Relaxed crystal structures

Sb2Te2S (R-3m), relaxed in r2SCAN:
{"group": "R-3m", "cell": {"a": 4.175, "c": 30.998}, "sites": [["S", "3a", 0, 0, 0], ["Sb", "6c", 0, 0, 0.3874], ["Te", "6c", 0, 0, 0.2232]]}

LiSbS2 (R-3m), relaxed in r2SCAN:
{"group": "R-3m", "cell": {"a": 3.882, "c": 18.798}, "sites": [["Li", "3a", 0, 0, 0], ["Sb", "3b", 0, 0, 0.5], ["S", "6c", 0, 0, 0.2521]]}

BiSbS3 (R3m), relaxed in r2SCAN:
{"group": "R3m", "cell": {"a": 3.971, "c": 28.951}, "sites": [["S", "3a", 0, 0, 0], ["Bi", "3a", 0, 0, 0.3988], ["Sb", "3a", 0, 0, 0.6046], ["S", "3a", 0, 0, 0.7828], ["S", "3a", 0, 0, 0.2236]]}

Sb2Se2S (P21/m), relaxed in PBEsol:
{"group": "P2_1/m", "cell": {"a": 5.923, "b": 3.944, "c": 11.154, "beta": 98.59}, "sites": [["Sb", "2e", 0.7152, 0.25, 0.9435], ["Sb", "2e", 0.0437, 0.25, 0.3365], ["S", "2e", 0.0943, 0.25, 0.8805], ["Se", "2e", 0.4275, 0.25, 0.2237], ["Se", "2e", 0.7351, 0.25, 0.5319]]}

Sb2S3 (P21/m), relaxed in PBEsol:
{"group": "P2_1/m", "cell": {"a": 5.786, "b": 3.825, "c": 10.972, "beta": 98.45}, "sites": [["Sb", "2e", 0.709, 0.25, 0.934], ["Sb", "2e", 0.0388, 0.25, 0.3408], ["S", "2e", 0.1064, 0.25, 0.8817], ["S", "2e", 0.4084, 0.25, 0.2273], ["S", "2e", 0.7504, 0.25, 0.5364]]}

BiSbS3 (P21/m), relaxed in PBEsol:
{"group": "P2_1/m", "cell": {"a": 5.713, "b": 3.918, "c": 11.037, "beta": 100.02}, "sites": [["Sb", "2e", 0.6995, 0.25, 0.9284], ["Bi", "2e", 0.0076, 0.25, 0.3397], ["S", "2e", 0.1045, 0.25, 0.883], ["S", "2e", 0.4179, 0.25, 0.2273], ["S", "2e", 0.7474, 0.25, 0.5367]]}

Sb2SeS2 (P21/m), relaxed in PBEsol:
{"group": "P2_1/m", "cell": {"a": 5.924, "b": 3.865, "c": 11.096, "beta": 96.98}, "sites": [["Sb", "2e", 0.7081, 0.25, 0.9295], ["Sb", "2e", 0.0475, 0.25, 0.3461], ["Se", "2e", 0.1209, 0.25, 0.8746], ["S", "2e", 0.4055, 0.25, 0.2276], ["S", "2e", 0.7512, 0.25, 0.5345]]}
